Relaxed structures from a DFT study of Si at the coincidence interface of Cu(111) with Ti-terminated TiN(111)

They can include metastable forms and reference structures, such as a clean host or a free molecule. Learned potentials proposed many of the starting structures, and made any amorphous part.

A slab (Cu84N27SiTi36, net moment 3.8 μB), relaxed in r2SCAN with the first 30 atoms held:
148
Lattice="7.5849 4.3791 0 -7.5849 4.3791 0 0 0 34.93" pbc="T T F"
N -1.696 2.94 12.618
N 3.361 2.94 12.618
N 0.833 7.319 12.618
N 0.833 1.48 12.66
N -4.224 4.399 12.66
N 0.833 4.399 12.66
N 5.889 4.399 12.66
N -1.696 5.859 12.66
N 3.361 5.859 12.66
Ti -2.523 1.507 13.802
Ti 2.534 1.507 13.802
Ti -0.041 2.94 13.802
Ti 5.015 2.94 13.802
Ti -2.523 4.372 13.802
Ti 2.534 4.372 13.802
Ti 0.006 5.886 13.802
Ti 2.487 7.319 13.802
Ti 0.006 8.751 13.802
Cu -1.696 2.94 16.009
Cu 3.361 2.94 16.009
Cu 0.833 7.319 16.009
Cu -0.502 0.866 16.082
Cu -4.089 2.943 16.082
Cu 0.968 2.943 16.082
Cu -5.553 5.011 16.082
Cu -0.496 5.011 16.082
Cu 4.561 5.011 16.082
Cu -3.03 5.244 16.082
Cu 2.026 5.245 16.082
Cu -1.56 7.322 16.082
Si -1.696 2.939 4.605
Ti -0.016 0.03 6.486
Ti -2.531 1.492 6.491
Ti 2.521 1.483 6.51
Ti -5.055 2.939 6.486
Ti -0.024 2.939 6.491
Ti 5.042 2.939 6.51
Ti -2.531 4.386 6.491
Ti 2.521 4.395 6.51
Ti -0.016 5.848 6.486
N -5.912 4.394 7.646
N 1.673 5.863 7.646
N -0.848 7.318 7.646
N -0.85 1.475 7.661
N -3.386 2.939 7.661
N 1.689 2.939 7.661
N -0.85 4.403 7.661
N 4.197 4.387 7.661
N -3.388 5.87 7.661
Ti 0.836 1.481 8.881
Ti -1.695 2.939 8.878
Ti 3.361 2.939 8.883
Ti -4.224 4.402 8.88
Ti 0.836 4.397 8.881
Ti 5.886 4.397 8.881
Ti -1.699 5.86 8.881
Ti 3.361 5.855 8.881
Ti 0.833 7.318 8.868
N -0.01 0.02 10.145
N -5.067 2.939 10.145
N -0.01 5.859 10.145
N -2.539 1.478 10.151
N 2.518 1.479 10.153
N -0.009 2.939 10.151
N 5.048 2.939 10.153
N -2.539 4.4 10.151
N 2.518 4.4 10.153
Ti -0.851 1.477 11.423
Ti -3.385 2.94 11.422
Ti 1.671 2.939 11.426
Ti -5.908 4.402 11.421
Ti -0.851 4.403 11.423
Ti 4.206 4.403 11.426
Ti -3.379 5.855 11.426
Ti 1.677 5.856 11.422
Ti -0.856 7.319 11.421
Cu -2.936 2.19 18.154
Cu -0.421 2.241 18.154
Cu 2.12 2.19 18.154
Cu -6.779 4.393 18.155
Cu -4.222 4.401 18.158
Cu -1.723 4.393 18.155
Cu 0.835 4.401 18.158
Cu 3.334 4.393 18.154
Cu 5.891 4.401 18.158
Cu -2.949 6.62 18.154
Cu -0.408 6.569 18.154
Cu 2.107 6.62 18.154
Cu -1.688 1.482 20.222
Cu 0.836 1.48 20.215
Cu -5.488 3.676 20.222
Cu -2.962 3.667 20.223
Cu -0.431 3.676 20.222
Cu 2.095 3.667 20.223
Cu 4.625 3.676 20.222
Cu -4.216 5.862 20.222
Cu -1.693 5.86 20.215
Cu 0.84 5.862 20.222
Cu 3.364 5.859 20.215
Cu -0.433 8.046 20.223
Cu -0.429 0.752 22.286
Cu -4.223 2.94 22.286
Cu -1.694 2.941 22.286
Cu 0.834 2.94 22.286
Cu 3.363 2.941 22.286
Cu -5.487 5.132 22.285
Cu -2.957 5.131 22.286
Cu -0.43 5.132 22.285
Cu 2.1 5.131 22.286
Cu 4.627 5.132 22.285
Cu -1.695 7.319 22.286
Cu 0.834 7.321 22.286
Cu -2.956 2.213 24.351
Cu -0.427 2.213 24.352
Cu 2.101 2.213 24.351
Cu -6.748 4.402 24.352
Cu -4.22 4.403 24.351
Cu -1.692 4.402 24.352
Cu 0.836 4.403 24.351
Cu 3.365 4.402 24.351
Cu 5.893 4.403 24.351
Cu -2.956 6.592 24.352
Cu -0.427 6.592 24.351
Cu 2.101 6.592 24.352
Cu -1.688 1.485 26.411
Cu 0.84 1.485 26.41
Cu -5.481 3.674 26.411
Cu -2.953 3.675 26.411
Cu -0.424 3.674 26.411
Cu 2.104 3.675 26.411
Cu 4.632 3.674 26.411
Cu -4.217 5.864 26.411
Cu -1.688 5.864 26.41
Cu 0.84 5.864 26.411
Cu 3.369 5.864 26.41
Cu -0.425 8.054 26.411
Cu -0.425 0.755 28.452
Cu -4.217 2.944 28.452
Cu -1.689 2.945 28.453
Cu 0.839 2.944 28.452
Cu 3.368 2.945 28.453
Cu -5.481 5.134 28.452
Cu -2.953 5.134 28.452
Cu -0.425 5.134 28.452
Cu 2.104 5.134 28.452
Cu 4.632 5.134 28.452
Cu -1.689 7.323 28.452
Cu 0.839 7.324 28.453

A slab (Cu84N27SiTi36, net moment 4 μB), relaxed in r2SCAN with the first 30 atoms held:
148
Lattice="7.5849 4.3791 0 -7.5849 4.3791 0 0 0 34.93" pbc="T T F"
N -1.696 2.94 12.618
N 3.361 2.94 12.618
N 0.833 7.319 12.618
N 0.833 1.48 12.66
N -4.224 4.399 12.66
N 0.833 4.399 12.66
N 5.889 4.399 12.66
N -1.696 5.859 12.66
N 3.361 5.859 12.66
Ti -2.523 1.507 13.802
Ti 2.534 1.507 13.802
Ti -0.041 2.94 13.802
Ti 5.015 2.94 13.802
Ti -2.523 4.372 13.802
Ti 2.534 4.372 13.802
Ti 0.006 5.886 13.802
Ti 2.487 7.319 13.802
Ti 0.006 8.751 13.802
Cu -1.696 2.94 16.009
Cu 3.361 2.94 16.009
Cu 0.833 7.319 16.009
Cu -0.502 0.866 16.082
Cu -4.089 2.943 16.082
Cu 0.968 2.943 16.082
Cu -5.553 5.011 16.082
Cu -0.496 5.011 16.082
Cu 4.561 5.011 16.082
Cu -3.03 5.244 16.082
Cu 2.026 5.245 16.082
Cu -1.56 7.322 16.082
Si -0.847 1.471 4.574
Ti -0.024 0.044 6.514
Ti -2.508 1.481 6.511
Ti 2.501 1.48 6.483
Ti -5.07 2.933 6.5
Ti -0.026 2.913 6.511
Ti 5.055 2.955 6.483
Ti -2.529 4.383 6.484
Ti 2.516 4.404 6.5
Ti -0.003 5.859 6.5
N -3.381 5.859 7.621
N -0.853 1.479 7.73
N -3.387 2.947 7.652
N 1.685 2.941 7.651
N -5.899 4.397 7.652
N -0.856 4.408 7.652
N 4.198 4.392 7.651
N 1.676 5.858 7.661
N -0.856 7.309 7.652
Ti 0.849 1.48 8.887
Ti 3.363 2.935 8.869
Ti -1.703 2.953 8.892
Ti -4.221 4.403 8.865
Ti 0.831 4.395 8.872
Ti 5.882 4.385 8.887
Ti -1.7 5.859 8.865
Ti 3.365 5.859 8.872
Ti 0.831 7.322 8.877
N -5.066 2.942 10.147
N 2.52 4.397 10.147
N -0.012 5.859 10.147
N -0.009 0.018 10.153
N -2.539 1.48 10.153
N 2.522 1.48 10.152
N -0.01 2.941 10.153
N 5.044 2.937 10.153
N -2.539 4.401 10.153
Ti -0.851 1.476 11.424
Ti -3.388 2.94 11.425
Ti 1.672 2.941 11.425
Ti -5.906 4.403 11.425
Ti -0.85 4.405 11.425
Ti 4.205 4.403 11.425
Ti -3.379 5.855 11.419
Ti 1.678 5.855 11.419
Ti -0.857 7.317 11.425
Cu -2.936 2.19 18.154
Cu -0.421 2.241 18.154
Cu 2.12 2.19 18.154
Cu -6.779 4.393 18.155
Cu -4.222 4.401 18.158
Cu -1.722 4.393 18.155
Cu 0.835 4.401 18.158
Cu 3.334 4.393 18.154
Cu 5.892 4.401 18.158
Cu -2.949 6.62 18.154
Cu -0.408 6.569 18.154
Cu 2.108 6.62 18.154
Cu -1.688 1.482 20.222
Cu 0.836 1.48 20.215
Cu -5.488 3.675 20.222
Cu -2.961 3.667 20.223
Cu -0.431 3.675 20.222
Cu 2.095 3.667 20.223
Cu 4.625 3.675 20.222
Cu -4.216 5.861 20.222
Cu -1.693 5.859 20.215
Cu 0.841 5.861 20.222
Cu 3.364 5.859 20.215
Cu -0.433 8.046 20.223
Cu -0.429 0.751 22.286
Cu -4.223 2.94 22.286
Cu -1.694 2.941 22.286
Cu 0.834 2.94 22.286
Cu 3.363 2.941 22.285
Cu -5.486 5.131 22.285
Cu -2.957 5.13 22.286
Cu -0.43 5.132 22.285
Cu 2.1 5.13 22.286
Cu 4.627 5.131 22.285
Cu -1.694 7.319 22.286
Cu 0.835 7.32 22.286
Cu -2.955 2.213 24.351
Cu -0.427 2.212 24.352
Cu 2.101 2.213 24.351
Cu -6.748 4.402 24.352
Cu -4.22 4.402 24.351
Cu -1.691 4.402 24.351
Cu 0.837 4.402 24.351
Cu 3.365 4.402 24.352
Cu 5.893 4.402 24.351
Cu -2.955 6.591 24.352
Cu -0.427 6.592 24.351
Cu 2.101 6.591 24.352
Cu -1.688 1.485 26.411
Cu 0.841 1.484 26.41
Cu -5.481 3.674 26.411
Cu -2.953 3.674 26.411
Cu -0.424 3.674 26.411
Cu 2.104 3.674 26.411
Cu 4.633 3.674 26.411
Cu -4.217 5.864 26.411
Cu -1.688 5.863 26.41
Cu 0.84 5.864 26.411
Cu 3.369 5.863 26.41
Cu -0.424 8.054 26.411
Cu -0.424 0.755 28.452
Cu -4.217 2.944 28.452
Cu -1.689 2.944 28.453
Cu 0.84 2.944 28.452
Cu 3.368 2.944 28.453
Cu -5.481 5.134 28.452
Cu -2.953 5.134 28.452
Cu -0.424 5.134 28.452
Cu 2.104 5.134 28.452
Cu 4.632 5.133 28.452
Cu -1.689 7.323 28.452
Cu 0.84 7.323 28.453

A slab (Cu83N27SiTi36, net moment 5.6 μB), relaxed in r2SCAN with the first 30 atoms held:
147
Lattice="7.5849 4.3791 0 -7.5849 4.3791 0 0 0 34.93" pbc="T T F"
N -1.696 2.94 12.618
N 3.361 2.94 12.618
N 0.833 7.319 12.618
N 0.833 1.48 12.66
N -4.224 4.399 12.66
N 0.833 4.399 12.66
N 5.889 4.399 12.66
N -1.696 5.859 12.66
N 3.361 5.859 12.66
Ti -2.523 1.507 13.802
Ti 2.534 1.507 13.802
Ti -0.041 2.94 13.802
Ti 5.015 2.94 13.802
Ti -2.523 4.372 13.802
Ti 2.534 4.372 13.802
Ti 0.006 5.886 13.802
Ti 2.487 7.319 13.802
Ti 0.006 8.751 13.802
Cu -1.696 2.94 16.009
Cu 3.361 2.94 16.009
Cu 0.833 7.319 16.009
Cu -0.502 0.866 16.082
Cu -4.089 2.943 16.082
Cu 0.968 2.943 16.082
Cu -5.553 5.011 16.082
Cu -0.496 5.011 16.082
Cu 4.561 5.011 16.082
Cu -3.03 5.244 16.082
Cu 2.026 5.245 16.082
Cu -1.56 7.322 16.082
Ti -0.009 0.018 6.502
Ti -2.537 1.478 6.502
Ti 2.52 1.478 6.502
Ti -5.066 2.938 6.502
Ti -0.009 2.938 6.502
Ti 5.048 2.938 6.502
Ti -2.537 4.397 6.502
Ti 2.52 4.397 6.502
Ti -0.009 5.857 6.502
N -0.852 1.478 7.655
N -3.38 2.938 7.655
N 1.677 2.938 7.655
N -5.908 4.397 7.655
N -0.852 4.397 7.655
N 4.205 4.397 7.655
N -3.38 5.857 7.655
N 1.677 5.857 7.655
N -0.851 7.317 7.655
Ti 0.834 1.478 8.877
Ti -1.694 2.938 8.881
Ti 3.362 2.938 8.88
Ti -4.223 4.398 8.877
Ti 0.834 4.398 8.877
Ti 5.89 4.398 8.877
Ti -1.695 5.857 8.877
Ti 3.362 5.857 8.877
Ti 0.834 7.317 8.881
N -0.009 0.019 10.15
N -2.537 1.479 10.149
N 2.519 1.479 10.149
N -5.067 2.939 10.149
N -0.01 2.939 10.15
N 5.047 2.939 10.149
N -2.537 4.398 10.15
N 2.519 4.398 10.149
N -0.009 5.859 10.15
Ti -0.85 1.476 11.425
Ti -3.386 2.939 11.424
Ti 1.671 2.939 11.424
Ti -5.907 4.403 11.424
Ti -0.851 4.403 11.424
Ti 4.206 4.403 11.424
Ti -3.378 5.855 11.424
Ti 1.678 5.855 11.425
Ti -0.857 7.318 11.424
Cu -2.931 2.19 18.154
Cu -0.416 2.24 18.154
Cu 2.125 2.191 18.153
Cu -6.776 4.392 18.154
Cu -4.219 4.403 18.159
Cu -1.719 4.393 18.155
Cu 0.841 4.402 18.159
Cu 3.339 4.393 18.154
Cu 5.896 4.399 18.159
Cu -2.945 6.619 18.154
Cu -0.403 6.568 18.152
Cu 2.113 6.621 18.154
Cu -1.68 1.48 20.218
Cu 0.843 1.481 20.213
Cu -5.483 3.677 20.223
Cu -2.956 3.668 20.219
Cu -0.422 3.678 20.218
Cu 2.106 3.668 20.223
Cu 4.632 3.673 20.223
Cu -4.211 5.864 20.222
Cu -1.686 5.861 20.213
Cu 0.85 5.864 20.221
Cu 3.371 5.86 20.213
Cu -0.425 8.043 20.223
Cu -0.416 0.75 22.282
Cu -4.213 2.944 22.282
Cu -1.681 2.944 22.272
Cu 0.849 2.944 22.281
Cu 3.375 2.944 22.292
Cu -5.476 5.135 22.289
Cu -2.948 5.135 22.282
Cu -0.414 5.136 22.28
Cu 2.114 5.134 22.29
Cu 4.639 5.13 22.281
Cu -1.682 7.319 22.29
Cu 0.847 7.323 22.292
Cu -2.949 2.211 24.332
Cu -0.414 2.21 24.332
Cu -1.682 4.405 24.331
Cu 2.112 2.213 24.358
Cu -6.739 4.4 24.358
Cu -4.211 4.402 24.354
Cu 0.847 4.402 24.354
Cu 3.376 4.399 24.359
Cu 5.903 4.401 24.354
Cu -2.947 6.591 24.358
Cu -0.416 6.592 24.358
Cu 2.11 6.593 24.359
Cu -1.677 1.498 26.397
Cu 0.856 1.48 26.405
Cu -5.461 3.669 26.425
Cu -2.93 3.668 26.396
Cu -0.425 3.667 26.395
Cu 2.106 3.669 26.423
Cu 4.643 3.684 26.425
Cu -4.198 5.859 26.424
Cu -1.678 5.869 26.405
Cu 0.842 5.858 26.424
Cu 3.374 5.86 26.405
Cu -0.414 8.062 26.424
Cu 2.119 5.136 28.45
Cu -0.425 0.782 28.473
Cu -4.173 2.944 28.472
Si -1.676 2.945 28.478
Cu 0.822 2.942 28.471
Cu 3.381 2.944 28.457
Cu -5.47 5.135 28.452
Cu -2.923 5.109 28.473
Cu -0.428 5.109 28.472
Cu 4.66 5.161 28.473
Cu -1.675 7.321 28.451
Cu 0.852 7.324 28.457

A slab (Cu83N27SiTi36, net moment 3.8 μB), relaxed in r2SCAN with the first 30 atoms held:
147
Lattice="7.5849 4.3791 0 -7.5849 4.3791 0 0 0 34.93" pbc="T T F"
N -1.696 2.94 12.618
N 3.361 2.94 12.618
N 0.833 7.319 12.618
N 0.833 1.48 12.66
N -4.224 4.399 12.66
N 0.833 4.399 12.66
N 5.889 4.399 12.66
N -1.696 5.859 12.66
N 3.361 5.859 12.66
Ti -2.523 1.507 13.802
Ti 2.534 1.507 13.802
Ti -0.041 2.94 13.802
Ti 5.015 2.94 13.802
Ti -2.523 4.372 13.802
Ti 2.534 4.372 13.802
Ti 0.006 5.886 13.802
Ti 2.487 7.319 13.802
Ti 0.006 8.751 13.802
Cu -1.696 2.94 16.009
Cu 3.361 2.94 16.009
Cu 0.833 7.319 16.009
Cu -0.502 0.866 16.082
Cu -4.089 2.943 16.082
Cu 0.968 2.943 16.082
Cu -5.553 5.011 16.082
Cu -0.496 5.011 16.082
Cu 4.561 5.011 16.082
Cu -3.03 5.244 16.082
Cu 2.026 5.245 16.082
Cu -1.56 7.322 16.082
Si -1.695 2.94 4.605
Ti -0.016 0.031 6.486
Ti -2.531 1.492 6.491
Ti 2.521 1.484 6.51
Ti -5.055 2.939 6.486
Ti -0.024 2.94 6.491
Ti 5.042 2.939 6.51
Ti -2.531 4.387 6.491
Ti 2.521 4.395 6.51
Ti -0.016 5.849 6.486
N -5.912 4.395 7.646
N 1.673 5.863 7.646
N -0.848 7.319 7.646
N -0.85 1.476 7.661
N -3.386 2.939 7.661
N 1.689 2.939 7.661
N -0.85 4.403 7.661
N 4.197 4.388 7.661
N -3.388 5.871 7.661
Ti 0.836 1.481 8.881
Ti -1.695 2.939 8.877
Ti 3.361 2.939 8.883
Ti -4.224 4.403 8.88
Ti 0.836 4.398 8.881
Ti 5.886 4.397 8.881
Ti -1.699 5.861 8.881
Ti 3.361 5.855 8.881
Ti 0.833 7.319 8.868
N -0.01 0.02 10.145
N -5.067 2.94 10.145
N -0.01 5.859 10.145
N -2.539 1.479 10.151
N 2.518 1.479 10.153
N -0.009 2.94 10.151
N 5.048 2.94 10.153
N -2.539 4.401 10.151
N 2.518 4.4 10.153
Ti -0.851 1.477 11.423
Ti -3.385 2.94 11.422
Ti 1.671 2.94 11.426
Ti -5.908 4.402 11.421
Ti -0.851 4.403 11.422
Ti 4.206 4.404 11.426
Ti -3.379 5.856 11.426
Ti 1.677 5.857 11.422
Ti -0.856 7.319 11.421
Cu -2.937 2.189 18.155
Cu -0.422 2.24 18.155
Cu 2.12 2.188 18.154
Cu -6.779 4.392 18.154
Cu -4.222 4.4 18.159
Cu -1.723 4.392 18.155
Cu 0.834 4.4 18.159
Cu 3.333 4.392 18.154
Cu 5.891 4.4 18.159
Cu -2.95 6.62 18.153
Cu -0.409 6.569 18.154
Cu 2.106 6.619 18.154
Cu -1.689 1.482 20.224
Cu 0.836 1.479 20.216
Cu -5.488 3.673 20.222
Cu -2.961 3.665 20.225
Cu -0.433 3.674 20.224
Cu 2.094 3.664 20.222
Cu 4.624 3.676 20.221
Cu -4.215 5.86 20.221
Cu -1.693 5.859 20.216
Cu 0.838 5.861 20.221
Cu 3.363 5.858 20.215
Cu -0.433 8.046 20.222
Cu -0.428 0.752 22.288
Cu -4.223 2.937 22.287
Cu -1.695 2.94 22.293
Cu 0.832 2.938 22.287
Cu 3.362 2.94 22.283
Cu -5.484 5.129 22.281
Cu -2.956 5.13 22.288
Cu -0.432 5.13 22.287
Cu 2.096 5.128 22.282
Cu 4.625 5.132 22.287
Cu -1.695 7.321 22.282
Cu 0.834 7.319 22.283
Cu 2.102 2.208 24.346
Cu -6.744 4.403 24.347
Cu -4.213 4.397 24.349
Cu 3.362 4.402 24.347
Cu 5.893 4.41 24.349
Cu -2.952 6.593 24.347
Cu -0.43 6.594 24.347
Cu 2.101 6.587 24.347
Cu -2.953 2.213 24.361
Cu -0.429 2.213 24.361
Cu -1.691 4.399 24.361
Cu 0.831 4.398 24.35
Cu -1.689 1.506 26.446
Cu 0.831 1.487 26.407
Cu -5.479 3.673 26.397
Cu -2.934 3.662 26.446
Cu -0.445 3.661 26.445
Cu 2.1 3.674 26.397
Cu 4.633 3.674 26.397
Cu -4.218 5.859 26.397
Cu -1.69 5.852 26.407
Cu 0.838 5.859 26.397
Cu 3.376 5.867 26.407
Cu -0.428 8.054 26.397
Cu -0.412 0.732 28.419
Cu -4.243 2.941 28.417
Cu 0.862 2.94 28.417
Cu -5.48 5.13 28.446
Cu 2.099 5.13 28.445
Cu 4.617 5.111 28.418
Cu -2.966 5.154 28.419
Cu -0.416 5.153 28.418
Cu -1.691 7.324 28.446
Cu 3.366 2.942 28.453
Cu 0.838 7.321 28.453

A slab (Cu83N27SiTi36, net moment 5.6 μB), relaxed in r2SCAN with the first 30 atoms held:
147
Lattice="7.5849 4.3791 0 -7.5849 4.3791 0 0 0 34.93" pbc="T T F"
N -1.696 2.94 12.618
N 3.361 2.94 12.618
N 0.833 7.319 12.618
N 0.833 1.48 12.66
N -4.224 4.399 12.66
N 0.833 4.399 12.66
N 5.889 4.399 12.66
N -1.696 5.859 12.66
N 3.361 5.859 12.66
Ti -2.523 1.507 13.802
Ti 2.534 1.507 13.802
Ti -0.041 2.94 13.802
Ti 5.015 2.94 13.802
Ti -2.523 4.372 13.802
Ti 2.534 4.372 13.802
Ti 0.006 5.886 13.802
Ti 2.487 7.319 13.802
Ti 0.006 8.751 13.802
Cu -1.696 2.94 16.009
Cu 3.361 2.94 16.009
Cu 0.833 7.319 16.009
Cu -0.502 0.866 16.082
Cu -4.089 2.943 16.082
Cu 0.968 2.943 16.082
Cu -5.553 5.011 16.082
Cu -0.496 5.011 16.082
Cu 4.561 5.011 16.082
Cu -3.03 5.244 16.082
Cu 2.026 5.245 16.082
Cu -1.56 7.322 16.082
Ti -0.01 0.02 6.502
Ti -2.539 1.48 6.502
Ti 2.518 1.48 6.502
Ti -5.067 2.94 6.502
Ti -0.011 2.94 6.502
Ti 5.046 2.94 6.502
Ti -2.539 4.4 6.502
Ti 2.518 4.399 6.502
Ti -0.01 5.859 6.502
N -0.853 1.48 7.655
N -3.381 2.94 7.655
N 1.675 2.94 7.655
N -5.91 4.399 7.655
N -0.853 4.399 7.655
N 4.203 4.399 7.655
N -3.381 5.86 7.655
N 1.675 5.859 7.655
N -0.853 7.319 7.655
Ti 0.833 1.48 8.877
Ti -1.696 2.94 8.881
Ti 3.361 2.94 8.881
Ti -4.224 4.399 8.877
Ti 0.833 4.399 8.877
Ti 5.889 4.399 8.877
Ti -1.696 5.859 8.877
Ti 3.361 5.859 8.877
Ti 0.833 7.319 8.881
N -0.01 0.02 10.15
N -2.538 1.48 10.149
N 2.518 1.48 10.149
N -5.067 2.94 10.149
N -0.011 2.94 10.15
N 5.046 2.94 10.149
N -2.538 4.399 10.15
N 2.518 4.399 10.149
N -0.01 5.86 10.149
Ti -0.851 1.476 11.424
Ti -3.386 2.94 11.424
Ti 1.671 2.94 11.424
Ti -5.907 4.404 11.424
Ti -0.851 4.404 11.424
Ti 4.206 4.404 11.424
Ti -3.379 5.855 11.424
Ti 1.678 5.855 11.424
Ti -0.858 7.319 11.424
Cu -2.939 2.188 18.155
Cu -0.423 2.239 18.155
Cu 2.118 2.189 18.155
Cu -6.782 4.391 18.155
Cu -4.224 4.401 18.159
Cu -1.725 4.392 18.155
Cu 0.833 4.4 18.158
Cu 3.332 4.391 18.154
Cu 5.89 4.4 18.159
Cu -2.951 6.618 18.155
Cu -0.41 6.567 18.155
Cu 2.106 6.618 18.154
Cu -1.69 1.481 20.222
Cu 0.833 1.479 20.215
Cu -5.49 3.674 20.22
Cu -2.964 3.666 20.222
Cu -0.433 3.675 20.219
Cu 2.093 3.666 20.223
Cu 4.623 3.675 20.22
Cu -4.219 5.86 20.222
Cu -1.696 5.858 20.214
Cu 0.839 5.86 20.222
Cu 3.361 5.858 20.216
Cu -0.436 8.045 20.223
Cu -0.429 0.752 22.29
Cu -4.224 2.942 22.284
Cu -1.694 2.942 22.284
Cu 0.834 2.941 22.285
Cu 3.364 2.943 22.283
Cu -5.487 5.131 22.282
Cu -2.957 5.131 22.29
Cu -0.43 5.132 22.284
Cu 2.099 5.131 22.292
Cu 4.627 5.13 22.283
Cu -1.696 7.319 22.283
Cu 0.836 7.322 22.283
Cu -2.973 2.203 24.34
Cu 2.11 2.204 24.34
Cu -0.432 6.605 24.34
Cu -0.431 2.214 24.356
Cu -6.751 4.4 24.355
Cu -4.224 4.399 24.354
Cu -1.693 4.399 24.355
Cu 0.829 4.399 24.355
Cu 3.361 4.4 24.354
Cu 5.888 4.401 24.354
Cu -2.959 6.591 24.355
Cu 2.097 6.59 24.354
Cu -1.687 1.489 26.412
Cu 0.827 1.489 26.41
Cu -5.487 3.672 26.417
Cu -2.949 3.674 26.411
Si -0.431 3.672 26.404
Cu 2.089 3.674 26.411
Cu 4.627 3.672 26.417
Cu -4.223 5.862 26.419
Cu -1.691 5.851 26.41
Cu 0.832 5.852 26.411
Cu 3.364 5.862 26.418
Cu -0.43 8.05 26.419
Cu -1.685 2.947 28.449
Cu 0.826 2.947 28.448
Cu -0.43 5.122 28.448
Cu -0.429 0.742 28.48
Cu -4.217 2.944 28.457
Cu 3.358 2.945 28.458
Cu -5.49 5.134 28.457
Cu -2.967 5.137 28.479
Cu 2.107 5.137 28.48
Cu 4.631 5.135 28.457
Cu -1.693 7.316 28.457
Cu 0.834 7.316 28.458
